La2Ni2SnSiAs2 (P4mm)

La2Ni2SnSiAs2 was built from LaNiSiN (P4/nmm; itself a constructed crystal) by making a 1 + 1 superlattice of Si and Sn (100) planes (on the ordered crystal's own axes), then replacing N by As.

Method
Structure relaxed by r2SCAN in our DFT code. Relaxed separately: the hybrid HSE06 (our DFT code), PBEsol (our DFT code) and the machine-learned potential PET-OMat-S.

Computing times, on virtual CPUs of a shared AMD EPYC server
Method | k-points | One run
r2SCAN (our DFT code) | 9×9×4 | 79 s on 1 CPU
PBEsol (our DFT code) | 9×9×4 | 52 s on 1 CPU
r2SCAN (our DFT code, second run) | 9×9×4 | 43 s on 1 CPU
r2SCAN-L (VASP) | 9×9×4 | not given
HSE06 (our DFT code) | 7×7×3 | 57 s on 4 CPUs
PET-OMat-S | n/a | under 1 s on 1 CPU
PBEsol+DMFT (w2dynamics) | 8×8×4 | not given
One run is the wall time to compute the 8-atom cell from scratch, at fixed geometry with those k-points, plus any analysis of its bands, orbitals and charges, which differs between methods. DMFT's k-points and times are for primitive cells, which can have fewer atoms, and one run covers its bands and all the iterations of its loop.

The properties listed below are for a state with no moment on Ni. HSE06 tends to make a metal's bands too wide and its moments too large, so a GGA is often nearer to measurement. The density of states is a broadened average over interpolated bands, and can be 20% or more from the value at the Fermi level itself.

Properties
Property | r2SCAN | HSE06 | PBEsol | PET-OMat-S
Formation energy (eV/atom) | −0.905 | −0.902 | −0.829 | −0.825
Volume per atom (Å³) | 21.69 | 21.50 | 20.82 | 21.58
Bulk modulus (GPa) | 76 | 77 | 79 | 73
Density of states at E_F (states/eV per atom) | 0.57 | 0.45 | 0.62 | n/a
Shear modulus (GPa) | 31 | n/a | 29 | 35
Debye temperature from elasticity (K) | 257 | n/a | 250 | 275
Highest phonon at Γ (cm⁻¹) | n/a | 350 | 361 | 363

It has no band gap in r2SCAN. It has none in HSE06 either. Dynamical mean-field theory (PBEsol+DMFT in w2dynamics; U = 8.9 eV and J = 0.93 eV on Ni d; a static U of 2 eV on As p; no 4f states) describes the paramagnet at 600 K. Such results depend on U and J, and some true Mott insulators stay metals. The paramagnet is a Fermi liquid. It has a mass enhancement of 1.2 and no large unscreened d moment.

Stability
At 0 K, PBEsol finds no imaginary vibration at the zone centre.

Structure
{"space_group": "P4mm (No. 99)", "abc_angstrom": [4.208, 4.208, 9.798], "angles": [90, 90, 90], "sites": [["As", "1a", 0, 0, 0.6146], ["As", "1b", 0.5, 0.5, 0.3651], ["Sn", "1a", 0, 0, 0.8837], ["Si", "1b", 0.5, 0.5, 0.1219], ["Ni", "2c", 0, 0.5, 0.0229], ["La", "1a", 0, 0, 0.2872], ["La", "1b", 0.5, 0.5, 0.6817]]}